Relaxed structures from a DFT study of these cases:
- tetrakis(dimethylamido)zirconium adsorbed on a full inhibitor layer of (dimethylamino)trimethylsilane (bound by SiMe3(NMe2) + H* → SiC3H9* + C2H7N; 3.0 per nm²) on hydroxylated monoclinic ZrO2(-111), with 4.5 bridging OH per nm²
- the reaction Zr(NMe2)4 → Zr(NMe2)3* + NMe2* (Zr(NMe2)4 = tetrakis(dimethylamido)zirconium) at a full inhibitor layer of (dimethylamino)trimethylsilane (bound by SiMe3(NMe2) + H* → SiC3H9* + C2H7N; 3.0 per nm²) on hydroxylated monoclinic ZrO2(-111), with 4.5 bridging OH per nm²
- the reaction O-[C3H9Si]* + Zr(NMe2)4 → O-Zr(NMe2)3* + [C3H9Si]NMe2 (Zr(NMe2)4 = tetrakis(dimethylamido)zirconium) at a full inhibitor layer of (dimethylamino)trimethylsilane (bound by SiMe3(NMe2) + H* → SiC3H9* + C2H7N; 3.0 per nm²) on hydroxylated monoclinic ZrO2(-111), with 4.5 bridging OH per nm²
- the reaction O-H* + Zr(NMe2)4 → O-Zr(NMe2)3* + HNMe2 (Zr(NMe2)4 = tetrakis(dimethylamido)zirconium) at a full inhibitor layer of (dimethylamino)trimethylsilane (bound by SiMe3(NMe2) + H* → SiC3H9* + C2H7N; 3.0 per nm²) on hydroxylated monoclinic ZrO2(-111), with 4.5 bridging OH per nm²
- tetrakis(dimethylamido)zirconium adsorbed on a full inhibitor layer of (dimethylamino)trimethylsilane (bound by SiMe3(NMe2) + H* → SiC3H9* + C2H7N; 3.0 per nm²), less one molecule per cell, on hydroxylated monoclinic ZrO2(-111), with 4.5 bridging OH per nm²
- the reaction O-H* + Zr(NMe2)4 → O-Zr(NMe2)3* + HNMe2 (Zr(NMe2)4 = tetrakis(dimethylamido)zirconium) at a full inhibitor layer of (dimethylamino)trimethylsilane (bound by SiMe3(NMe2) + H* → SiC3H9* + C2H7N; 3.0 per nm²), less one molecule per cell, on hydroxylated monoclinic ZrO2(-111), with 4.5 bridging OH per nm²
- the reaction Zr(NMe2)4 → Zr(NMe2)3* + NMe2* (Zr(NMe2)4 = tetrakis(dimethylamido)zirconium) at a full inhibitor layer of (dimethylamino)trimethylsilane (bound by SiMe3(NMe2) + H* → SiC3H9* + C2H7N; 3.0 per nm²), less one molecule per cell, on hydroxylated monoclinic ZrO2(-111), with 4.5 bridging OH per nm²
- the reaction O-[C3H9Si]* + Zr(NMe2)4 → O-Zr(NMe2)3* + [C3H9Si]NMe2 (Zr(NMe2)4 = tetrakis(dimethylamido)zirconium) at a full inhibitor layer of (dimethylamino)trimethylsilane (bound by SiMe3(NMe2) + H* → SiC3H9* + C2H7N; 3.0 per nm²), less one molecule per cell, on hydroxylated monoclinic ZrO2(-111), with 4.5 bridging OH per nm²

They can include metastable forms and reference structures, such as a clean host or a free molecule. Learned potentials proposed many of the starting structures, and made any amorphous part.

A slab (C12H44O78Si4Zr36), relaxed in r2SCAN+rVV10 with the first 45 atoms held:
174
Lattice="11.9703 0 0 -4.9808 11.1149 0 0 0 27.5" pbc="T T F"
H 0.136 2.003 6.001
H 6.455 5.707 6.001
H 0.808 9.414 6
H 7.439 2.711 6.131
H 1.79 6.416 6.131
H -3.862 10.115 6.135
O -0.314 2.757 6.399
O 6.005 6.461 6.4
O 0.357 10.167 6.4
O 7.946 3.331 6.665
O 2.297 7.037 6.664
O -3.355 10.739 6.665
O 10.665 0.424 7.316
O 5.014 4.129 7.315
O -0.636 7.834 7.316
O 4.149 0.677 7.63
O 8.146 0.699 7.563
Zr 9.684 2.355 7.648
O -1.501 4.382 7.631
O 2.496 4.404 7.561
Zr 4.033 6.059 7.648
O -3.155 8.109 7.562
O 4.819 8.087 7.63
Zr -1.617 9.764 7.647
Zr 3.741 2.632 8.046
Zr -1.91 6.337 8.046
Zr 4.411 10.042 8.046
Zr 6.226 0.108 8.101
Zr 0.575 3.813 8.1
Zr 6.894 7.518 8.101
O 1.751 2.014 8.175
O 8.07 5.719 8.178
O 2.42 9.424 8.178
Zr 0.501 0.4 8.405
Zr 6.821 4.106 8.405
Zr 1.17 7.811 8.405
O 5.89 2.14 8.743
O 0.24 5.845 8.743
O 6.559 9.55 8.743
O -0.659 2.231 9.026
O 5.661 5.936 9.027
O 0.01 9.641 9.027
O 8.57 3.07 9.241
O 2.919 6.775 9.241
O -2.731 10.48 9.241
O 3.793 3.034 9.985
O -1.86 6.718 9.993
O 4.48 10.445 9.98
O 6.68 0.181 10.303
O 1.026 3.892 10.304
O 7.355 7.596 10.316
O 0.25 0.315 10.544
O 6.572 4.032 10.535
O 0.909 7.726 10.541
Zr 5.551 2.041 10.85
Zr -0.1 5.734 10.86
Zr 6.224 9.438 10.855
O 4.25 0.477 11.027
O -1.41 4.165 11.039
O 4.911 7.873 11.012
Zr -0.252 2.323 11.146
Zr 6.048 6.04 11.134
Zr 0.396 9.739 11.145
Zr 8.62 3.541 11.273
Zr 2.959 7.251 11.271
Zr -2.679 10.975 11.26
O 4.103 5.457 11.437
O -1.561 9.144 11.416
O 9.769 1.724 11.461
Zr 8.424 0.159 11.564
Zr 2.765 3.883 11.6
Zr -2.867 7.569 11.599
O 1.821 1.885 11.888
O 8.104 5.562 11.916
O 2.461 9.279 11.883
O 7.305 1.99 12.06
O 1.643 5.698 12.075
O -3.994 9.396 12.1
O 4.572 3 12.429
O 5.161 10.248 12.439
O -1.123 6.621 12.467
O -0.122 2.926 13.125
O 6.161 6.612 13.159
O 0.442 10.204 13.153
O -2.287 11.082 13.404
O 8.942 3.628 13.472
O 3.293 7.341 13.467
O 8.137 0.064 13.682
O 2.48 3.786 13.726
O -3.18 7.493 13.729
O 0.176 0.244 13.933
Zr 2.199 9.186 14.028
Zr 1.574 1.75 14.074
Zr 7.865 5.478 14.068
O 0.882 7.647 14.272
Zr -3.572 9.557 14.306
Zr 7.716 2.017 14.379
Zr 4.587 3.329 14.384
Zr 2.074 5.804 14.424
Zr -1.098 7.03 14.43
Zr 5.25 10.744 14.37
O 5.723 1.482 14.462
O 6.626 3.876 14.466
Zr -1.219 3.595 14.613
O 0.098 5.225 14.669
Zr 5.083 7.305 14.669
Zr -0.595 11.015 14.69
O 6.497 9 14.819
O 9.848 1.657 14.898
O 4.19 5.375 14.885
O -1.541 9.042 14.961
O 3.378 1.804 15.125
O -2.36 5.42 15.145
O 4.002 9.133 15.087
O 0.435 2.636 15.685
O 6.735 6.298 15.741
O 1.173 10.154 15.683
O -3.23 10.92 15.924
H 1.678 10.89 16.082
O 7.612 1.517 16.37
H 0.331 1.997 16.397
O 2.155 6.328 16.37
H -0.609 7.901 16.795
H 10.677 0.178 17.003
H -0.958 6.129 16.952
H 6.117 3.375 17.054
H 4.532 4.232 17.055
H 9.152 3.866 17.239
H 4.302 10.206 17.24
Si 6.359 5.878 17.302
H 4.168 7.098 17.26
H 4.459 0.828 17.363
H 10.64 2.905 17.353
C -0.471 6.998 17.405
C 5.54 4.2 17.482
H -0.424 10.164 17.47
Si -2.835 10.945 17.513
C 4.802 11.104 17.613
Si 8.614 1.466 17.66
Si 1.352 6.704 17.74
H 5.502 8.186 17.723
H 2.131 9.043 17.731
C 9.639 3.043 17.771
H 8.784 6.02 17.836
C 5.113 7.169 17.814
H -3.091 8.514 17.764
C -0.982 11.045 17.795
H 1.828 2.255 17.97
H 7.399 9.347 18.239
H -1.007 7.198 18.338
C -3.481 9.384 18.297
C 1.431 1.325 18.385
H 0.338 1.37 18.369
C 7.86 5.949 18.413
H 5.417 3.982 18.549
H 1.011 4.39 18.529
C 1.967 8.296 18.512
H 5.17 10.871 18.617
H 9.786 3.386 18.799
H 4.172 0.015 18.873
C 1.505 5.277 18.936
H 4.836 7.022 18.862
H 7.926 5.06 19.043
H 6.98 0.359 19.143
H 2.553 5.02 19.112
H 7.812 6.821 19.065
H 2.889 8.186 19.082
C 7.566 1.281 19.196
H 1.203 8.691 19.187
H 6.865 2.111 19.305
H -3.194 9.287 19.347
H 1.72 1.295 19.44
H 1.046 5.502 19.902
H 8.18 1.234 20.099

A slab (C20H68N4O78Si4Zr37), relaxed in r2SCAN+rVV10 with the first 45 atoms held:
211
Lattice="11.9703 0 0 -4.9808 11.1149 0 0 0 32.5" pbc="T T F"
H 0.136 2.003 6.001
H 6.455 5.707 6.001
H 0.808 9.414 6
H 7.439 2.711 6.131
H 1.79 6.416 6.131
H -3.862 10.115 6.135
O -0.314 2.757 6.399
O 6.005 6.461 6.4
O 0.357 10.167 6.4
O 7.946 3.331 6.665
O 2.297 7.037 6.664
O -3.355 10.739 6.665
O 10.665 0.424 7.316
O 5.014 4.129 7.315
O -0.636 7.834 7.316
O 4.149 0.677 7.63
O 8.146 0.699 7.563
Zr 9.684 2.355 7.648
O -1.501 4.382 7.631
O 2.496 4.404 7.561
Zr 4.033 6.059 7.648
O -3.155 8.109 7.562
O 4.819 8.087 7.63
Zr -1.617 9.764 7.648
Zr 3.741 2.632 8.046
Zr -1.91 6.337 8.046
Zr 4.411 10.042 8.046
Zr 6.226 0.108 8.101
Zr 0.575 3.813 8.1
Zr 6.894 7.518 8.101
O 1.751 2.014 8.175
O 8.07 5.719 8.178
O 2.42 9.424 8.178
Zr 0.501 0.4 8.405
Zr 6.821 4.106 8.405
Zr 1.17 7.811 8.405
O 5.89 2.14 8.743
O 0.24 5.845 8.743
O 6.559 9.55 8.743
O -0.659 2.231 9.026
O 5.661 5.936 9.027
O 0.01 9.641 9.027
O 8.57 3.07 9.241
O 2.919 6.775 9.241
O -2.731 10.48 9.241
O 3.798 3.014 9.988
O -1.851 6.723 9.983
O 4.472 10.449 9.98
O 6.674 0.189 10.337
O 1.03 3.894 10.297
O 7.351 7.596 10.295
O 0.239 0.315 10.544
O 6.569 4.022 10.537
O 0.912 7.738 10.548
Zr -0.084 5.742 10.85
Zr 6.212 9.439 10.842
Zr 5.556 2.04 10.858
O -1.406 4.182 11.037
O 4.909 7.865 10.993
O 4.264 0.46 11.072
Zr -0.26 2.332 11.144
Zr 6.058 6.031 11.119
Zr 2.966 7.225 11.242
Zr 0.37 9.766 11.249
Zr 8.623 3.557 11.265
Zr -2.681 10.986 11.278
O 9.754 1.734 11.44
O 4.119 5.429 11.43
O -1.562 9.158 11.44
Zr 8.429 0.182 11.572
Zr 2.767 3.867 11.591
Zr -2.87 7.567 11.563
O 1.798 1.89 11.865
O 8.128 5.573 11.878
O 2.464 9.27 11.853
O 7.303 2.002 12.091
O 1.651 5.691 12.068
O -3.992 9.395 12.062
O 4.527 2.903 12.449
O -1.062 6.698 12.434
O 5.134 10.237 12.433
O -0.181 2.874 13.13
O 6.21 6.657 13.104
O 8.956 3.67 13.45
O 3.289 7.331 13.405
O 0.498 10.115 13.384
O -2.313 11.104 13.424
O 8.09 0.047 13.7
O 2.465 3.778 13.698
O -3.17 7.477 13.667
O 0.166 0.206 13.933
Zr 2.261 9.142 13.901
Zr 1.528 1.734 14.035
O 6.54 3.925 14.138
Zr 7.873 5.487 14.05
Zr -3.537 9.529 14.217
Zr 7.69 2.084 14.351
Zr 4.569 3.341 14.387
Zr 2.063 5.747 14.429
Zr -1.076 7.038 14.388
Zr 5.251 10.74 14.365
O 0.065 5.205 14.534
Zr -1.273 3.598 14.638
Zr 5.118 7.317 14.591
O 1.002 7.632 14.552
O 5.766 1.506 14.82
O 9.808 1.592 14.796
O 4.179 5.413 14.804
O 6.527 8.96 14.762
O -1.556 8.993 14.947
O -2.338 5.493 15.121
O 4.007 9.088 15.074
O 3.288 1.877 15.173
Zr -0.783 11.083 15.187
O 0.313 2.528 15.619
O 6.692 6.273 15.723
O -3.069 10.873 15.882
O 8.09 2.951 16.212
H 2.238 11.11 16.411
H 0.763 2.691 16.454
O 2.011 5.518 16.46
H 0.514 7.196 16.72
H 3.968 10.818 16.718
H 11.194 0.634 16.768
H 5.463 3.554 16.814
H 4.151 4.792 16.93
H 8.073 7.999 16.885
H 2.768 8.158 16.888
H 5.926 9.972 16.853
H -0.738 8.426 16.998
C 8.056 0.19 17.09
H 2.453 2.599 17.067
O -0.305 10.889 17.095
H -1.01 5.594 17.164
H -0.934 3.856 17.342
C 5.099 4.445 17.339
Si 6.341 5.837 17.291
H 4.679 7.694 17.34
H 1.023 9.598 17.278
Si -3.704 10.469 17.34
C 6.431 10.825 17.316
Si 8.139 1.996 17.535
C 0.071 7.863 17.459
H 8.483 4.724 17.697
C -0.54 4.798 17.732
C -3.473 8.652 17.651
Si 1.345 4.802 17.758
H -2.418 8.414 17.77
C 1.91 3.031 17.911
C 2.429 8.286 17.917
N 1.069 8.822 17.941
H 5.727 1.854 17.987
C 5.414 7.28 18.039
H 2.835 10.809 18.035
H 1.085 2.37 18.19
H 10.552 2.147 18.289
C 7.874 5.431 18.258
H -0.323 7.268 18.273
H 6.043 8.11 18.35
H 6.002 10.931 18.315
H 2.907 0.846 18.411
H 4.925 4.136 18.37
H 2.471 7.321 18.399
H 3.106 8.96 18.431
H 8.484 6.309 18.457
C 6.61 2.097 18.585
H 8.018 8.407 18.602
C 9.561 2.243 18.726
C 2.139 0.167 18.77
H 2.587 2.993 18.757
H -0.927 4.861 18.753
H 4.838 6.946 18.906
H 6.441 3.024 19.125
H 9.5 3.203 19.24
H 7.608 4.98 19.218
H 6.755 1.324 19.339
H -2.396 10.44 19.298
Zr 0.057 10.536 19.405
H 1.505 0.692 19.483
H 9.462 1.459 19.481
H 4.133 2.499 19.541
C 1.897 5.394 19.458
H 2.989 5.401 19.53
H 1.53 6.344 19.829
H -0.013 7.34 20.06
H 1.539 4.625 20.152
H -1.761 7.123 20.197
H 1.754 8.174 20.322
N 1.89 10.271 20.432
N -1.077 9.114 20.465
C 4.131 2.249 20.6
C -0.894 7.684 20.587
N 4.579 0.898 20.808
H 3.353 8.765 20.772
C 2.271 8.946 20.879
H 8.709 0.029 20.998
H 3.113 2.415 20.991
H -3.116 8.979 21.029
H 7.318 1.129 21.079
H 4.79 2.976 21.104
C 7.633 0.098 21.229
C -2.18 9.466 21.352
H -2.35 10.538 21.38
H -0.772 7.392 21.641
H 2.025 8.802 21.944
C 4.746 0.661 22.229
H 2.557 10.997 22.305
H -1.982 9.122 22.377
H 0.103 10.757 22.418
H 5.476 1.355 22.669
H 3.8 0.812 22.771

A slab (C18H61N3O78Si4Zr37), relaxed in r2SCAN+rVV10 with the first 45 atoms held:
201
Lattice="11.9703 0 0 -4.9808 11.1149 0 0 0 32.5" pbc="T T F"
H 0.136 2.003 6.001
H 6.455 5.707 6.001
H 0.808 9.414 6
H 7.439 2.711 6.131
H 1.79 6.416 6.131
H -3.862 10.115 6.135
O -0.314 2.757 6.399
O 6.005 6.461 6.4
O 0.357 10.167 6.4
O 7.946 3.331 6.665
O 2.297 7.037 6.664
O -3.355 10.739 6.665
O 10.665 0.424 7.316
O 5.014 4.129 7.315
O -0.636 7.834 7.316
O 4.149 0.677 7.63
O 8.146 0.699 7.563
Zr 9.684 2.355 7.648
O -1.501 4.382 7.631
O 2.496 4.404 7.561
Zr 4.033 6.059 7.648
O -3.155 8.109 7.562
O 4.819 8.087 7.63
Zr -1.617 9.764 7.648
Zr 3.741 2.632 8.046
Zr -1.91 6.337 8.046
Zr 4.411 10.042 8.046
Zr 6.226 0.108 8.101
Zr 0.575 3.813 8.1
Zr 6.894 7.518 8.101
O 1.751 2.014 8.175
O 8.07 5.719 8.178
O 2.42 9.424 8.178
Zr 0.501 0.4 8.405
Zr 6.821 4.106 8.405
Zr 1.17 7.811 8.405
O 5.89 2.14 8.743
O 0.24 5.845 8.743
O 6.559 9.55 8.743
O -0.659 2.231 9.026
O 5.661 5.936 9.027
O 0.01 9.641 9.027
O 8.57 3.07 9.241
O 2.919 6.775 9.241
O -2.731 10.48 9.241
O 3.795 3.017 9.989
O -1.848 6.725 9.982
O 4.469 10.446 9.981
O 6.676 0.185 10.335
O 1.03 3.889 10.299
O 7.348 7.599 10.296
O 0.24 0.317 10.543
O 6.566 4.021 10.537
O 0.914 7.743 10.545
Zr -0.083 5.737 10.849
Zr 6.208 9.438 10.843
Zr 5.555 2.044 10.858
O -1.404 4.179 11.032
O 4.904 7.866 10.992
O 4.266 0.459 11.061
Zr 6.055 6.03 11.122
Zr -0.258 2.329 11.151
Zr 2.962 7.226 11.246
Zr 0.372 9.763 11.232
Zr 8.623 3.557 11.264
Zr -2.682 10.994 11.269
O 9.757 1.729 11.444
O 4.115 5.432 11.438
O -1.556 9.159 11.443
Zr 8.43 0.18 11.577
Zr 2.761 3.868 11.602
Zr -2.87 7.564 11.559
O 1.799 1.891 11.88
O 8.127 5.574 11.867
O 2.448 9.271 11.881
O 7.305 1.998 12.092
O 1.649 5.697 12.063
O -3.988 9.4 12.055
O 4.517 2.897 12.445
O -1.06 6.687 12.435
O 5.131 10.231 12.435
O -0.17 2.887 13.137
O 6.205 6.665 13.099
O 8.97 3.67 13.426
O 3.281 7.339 13.424
O 0.49 10.15 13.397
O -2.296 11.101 13.402
O 8.103 0.056 13.709
O 2.467 3.794 13.718
O -3.181 7.469 13.653
O 0.16 0.224 13.901
Zr 2.261 9.149 13.936
Zr 7.88 5.482 14.042
Zr 1.531 1.734 14.068
O 6.542 3.926 14.088
Zr -3.548 9.522 14.196
Zr 7.702 2.104 14.352
Zr 4.576 3.35 14.381
Zr -1.071 7.035 14.388
Zr 5.253 10.748 14.368
Zr 2.076 5.777 14.456
Zr -1.271 3.603 14.631
O 0.098 5.207 14.582
Zr 5.121 7.316 14.597
O 0.979 7.657 14.568
O 6.529 8.965 14.749
O 5.784 1.519 14.799
O 9.832 1.607 14.811
O 4.206 5.408 14.808
O -1.576 8.984 14.915
Zr -0.767 11.057 15.024
O -2.321 5.491 15.095
O 4.014 9.099 15.086
O 3.315 1.873 15.154
O 0.345 2.575 15.681
O 6.71 6.271 15.693
O -3.087 10.937 15.798
O 8.151 3.13 16.143
H 7.361 0.342 16.229
H 0.872 2.966 16.386
O 2.14 5.755 16.479
H 11.178 0.612 16.726
H 8.144 8.138 16.845
H 5.972 9.938 16.785
H 3.988 10.953 16.793
H 5.647 3.498 16.863
H 2.478 9.214 16.922
C 8.101 0.444 17.032
H 4.263 4.661 16.975
O -0.34 10.73 16.953
H -0.89 4.789 17.056
Si 6.379 5.854 17.269
H -0.691 6.502 17.343
H 0.925 8.437 17.253
Si -3.674 10.567 17.283
C 6.443 10.803 17.259
H 2.4 2.99 17.359
C 5.238 4.377 17.375
H 4.475 7.495 17.381
Si 8.411 2.223 17.485
H -2.254 8.565 17.534
H -1.043 2.48 17.626
C -3.325 8.771 17.583
C -0.426 5.511 17.726
C 1.903 8.676 17.688
H 8.485 4.752 17.88
Si 1.424 5.271 17.857
H 2.417 7.732 17.851
H 2.626 11.088 17.882
C 5.388 7.287 17.955
H 5.963 8.21 18.016
C 1.802 3.463 18.145
H 8.626 6.476 18.06
C 7.958 5.636 18.22
H 2.874 1.068 18.303
C 10.073 2.498 18.299
H 0.901 2.871 18.31
H 6.009 10.888 18.257
H 5.1 4.085 18.418
H 6.216 2.163 18.633
H -3.681 8.475 18.573
C 2.068 0.432 18.668
H -0.923 5.402 18.691
H 10.07 3.446 18.838
C 7.225 2.467 18.901
N 1.771 9.441 18.917
Zr -0.041 10.406 18.941
H 10.219 1.708 19.042
H 5.041 7.048 18.965
H 2.385 3.371 19.061
H 3.846 9.812 19.065
H 1.364 1.066 19.204
H -0.338 7.449 19.227
H 7.187 3.466 19.326
H 7.773 5.552 19.295
H -2.531 10.83 19.394
H 3.121 5.928 19.539
C 2.033 6.015 19.471
H 4.076 2.5 19.582
H 7.555 1.78 19.688
H 1.746 7.04 19.69
C 2.995 9.487 19.683
H -1.988 7.185 19.799
C -1.036 7.693 20.024
H 3.263 8.504 20.093
N -1.181 9.118 20.139
H 1.615 5.382 20.262
N 4.956 0.773 20.353
C 4.45 2.107 20.526
H 2.904 10.187 20.515
H 5.231 2.794 20.884
H -0.64 7.244 20.951
H -3.085 9.084 21.072
C -2.054 9.441 21.242
H 3.626 2.135 21.258
H -2.099 10.518 21.412
H 0.863 10.338 21.476
C 5.583 0.284 21.567
H 6.501 0.841 21.806
H -1.71 8.968 22.176
H 4.906 0.371 22.43

A slab (C20H68N4O78Si4Zr37), relaxed in r2SCAN+rVV10 with the first 45 atoms held:
211
Lattice="11.9703 0 0 -4.9808 11.1149 0 0 0 32.5" pbc="T T F"
H 0.136 2.003 6.001
H 6.455 5.707 6.001
H 0.808 9.414 6
H 7.439 2.711 6.131
H 1.79 6.416 6.131
H -3.862 10.115 6.135
O -0.314 2.757 6.399
O 6.005 6.461 6.4
O 0.357 10.167 6.4
O 7.946 3.331 6.665
O 2.297 7.037 6.664
O -3.355 10.739 6.665
O 10.665 0.424 7.316
O 5.014 4.129 7.315
O -0.636 7.834 7.316
O 4.149 0.677 7.63
O 8.146 0.699 7.563
Zr 9.684 2.355 7.648
O -1.501 4.382 7.631
O 2.496 4.404 7.561
Zr 4.033 6.059 7.648
O -3.155 8.109 7.562
O 4.819 8.087 7.63
Zr -1.617 9.764 7.648
Zr 3.741 2.632 8.046
Zr -1.91 6.337 8.046
Zr 4.411 10.042 8.046
Zr 6.226 0.108 8.101
Zr 0.575 3.813 8.1
Zr 6.894 7.518 8.101
O 1.751 2.014 8.175
O 8.07 5.719 8.178
O 2.42 9.424 8.178
Zr 0.501 0.4 8.405
Zr 6.821 4.106 8.405
Zr 1.17 7.811 8.405
O 5.89 2.14 8.743
O 0.24 5.845 8.743
O 6.559 9.55 8.743
O -0.659 2.231 9.026
O 5.661 5.936 9.027
O 0.01 9.641 9.027
O 8.57 3.07 9.241
O 2.919 6.775 9.241
O -2.731 10.48 9.241
O 3.79 2.997 10
O -1.855 6.728 9.978
O 4.48 10.422 9.974
O 6.669 0.197 10.312
O 1.033 3.875 10.327
O 7.347 7.594 10.296
O 6.568 4.014 10.537
O 0.903 7.721 10.541
O 0.251 0.329 10.55
Zr 5.528 2.034 10.842
Zr -0.086 5.743 10.853
Zr 6.241 9.437 10.85
O -1.392 4.168 11.046
O 4.915 7.876 11.048
O 4.246 0.466 11.077
Zr 6.051 6.029 11.114
Zr -0.266 2.334 11.217
Zr 8.65 3.567 11.243
Zr 0.396 9.748 11.187
Zr 2.961 7.23 11.257
Zr -2.691 10.955 11.297
O 9.73 1.737 11.427
O 4.097 5.422 11.397
O -1.546 9.153 11.444
Zr 8.438 0.134 11.533
Zr 2.771 3.868 11.609
Zr -2.875 7.591 11.57
O 2.469 9.256 11.837
O 1.811 1.857 11.924
O 8.129 5.577 11.853
O 7.301 1.995 12.075
O 1.647 5.678 12.073
O -3.997 9.412 12.058
O -1.124 6.63 12.422
O 5.225 10.355 12.419
O 4.582 2.942 12.477
O 6.124 6.487 13.112
O -0.234 2.741 13.241
O 0.485 10.232 13.23
O 8.961 3.659 13.458
O 3.303 7.293 13.45
O 8.098 0.002 13.616
O -2.359 11.042 13.564
O 2.465 3.766 13.719
O -3.183 7.509 13.672
Zr 7.869 5.476 13.993
Zr 2.211 9.128 13.996
Zr 1.513 1.762 14.07
Zr 7.714 2.035 14.13
O 0.904 7.581 14.183
O 0.219 0.177 14.367
Zr 4.58 3.299 14.433
O 6.626 3.853 14.424
Zr 2.051 5.757 14.417
Zr -1.099 7.027 14.369
Zr -3.578 9.47 14.448
Zr 5.221 10.696 14.376
O 6.391 8.882 14.53
Zr 5.079 7.273 14.619
O 0.074 5.208 14.712
O 5.833 1.471 14.755
O 9.572 1.593 14.94
Zr -1.334 3.622 14.921
O 4.187 5.283 14.915
Zr -0.541 10.989 14.884
O -1.465 9.017 14.969
O -2.378 5.525 15.078
O 3.992 9.112 15.087
O 3.326 1.77 15.187
O 6.777 6.355 15.591
O 0.44 2.625 15.712
H 7.78 0.171 15.933
N 1.239 9.854 15.91
O 2.206 6.329 16.363
H 0.578 7.911 16.399
O -3.646 9.664 16.457
C 2.175 10.707 16.61
H 10.958 0.748 16.654
H 0.521 2.508 16.66
O 10.008 3.587 16.886
C 0.709 8.88 16.864
H 5.321 10.197 16.858
H 2.26 3.451 16.98
H 6.979 3.737 17.145
H 5.279 4.232 17.113
O 4.5 0.295 17.215
H 6.669 0.368 17.219
H 3.907 1.056 17.241
Si 6.721 6.181 17.225
H 4.339 6.891 17.228
H 2.869 10.119 17.212
H 5.422 8.303 17.344
H -0.272 9.165 17.28
C 5.939 10.987 17.306
H -0.632 5.177 17.364
H -3.316 7.635 17.386
H 9.1 5.929 17.53
H 8.629 1.166 17.57
C 6.248 4.414 17.587
H 2.001 1.346 17.712
C 5.271 7.273 17.671
H 1.428 8.704 17.677
Si 1.757 5.738 17.816
Si -4.341 10.339 17.758
C 2.407 3.997 17.913
C 8.382 6.685 17.851
H -0.477 6.849 17.866
C -0.088 5.843 18.028
H 3.482 4.045 18.092
H 10.386 0.177 18.204
C 1.767 0.545 18.413
C 8.456 1.799 18.433
H 7.442 2.197 18.387
Si 9.728 3.156 18.433
H 0.016 2.109 18.552
H 6.154 4.174 18.647
H -2.302 11.106 18.635
H 1.965 3.427 18.731
H 5.077 7.319 18.742
H 3.796 9.853 18.742
H 8.446 6.793 18.93
H -0.355 5.574 19.052
H 6.752 8.443 19.24
Zr 0.441 10.906 19.164
H 1.41 0.973 19.347
H 8.521 1.187 19.331
C -0.666 2.574 19.254
C 7.417 9.297 19.301
C 2.433 6.576 19.353
H 2.285 7.656 19.382
H 3.518 2.041 19.484
H 3.484 6.362 19.543
H 8.063 4.695 19.592
H -0.05 8.133 19.555
H -0.14 3.404 19.732
C 9.086 4.356 19.733
H -3.582 8.951 19.654
C 3.552 9.827 19.8
H 4.526 3.417 19.943
H -2.253 5.227 19.908
H 11.089 1.831 20.029
H -1.741 7.926 20.003
H 7.018 9.978 20.062
N 2.153 10.096 20.053
N 5.42 1.525 20.223
C 4.258 2.386 20.207
H 1.865 6.155 20.191
H 3.843 8.841 20.186
N -0.974 9.895 20.25
C -0.815 8.454 20.267
H 4.2 10.56 20.31
H 9.105 3.751 20.648
H 6.698 3.029 20.956
H 7.274 1.373 21.198
C 6.386 2.002 21.191
H 3.771 2.422 21.193
H 3.003 0.31 21.277
H -0.497 8.097 21.259
H -2.741 9.838 21.406
C -1.776 10.358 21.359
C 1.917 9.815 21.472
H 2.06 8.748 21.693
H 0.914 10.102 21.787
H 2.629 10.374 22.097
H 5.956 2.014 22.203
H -1.27 10.179 22.323
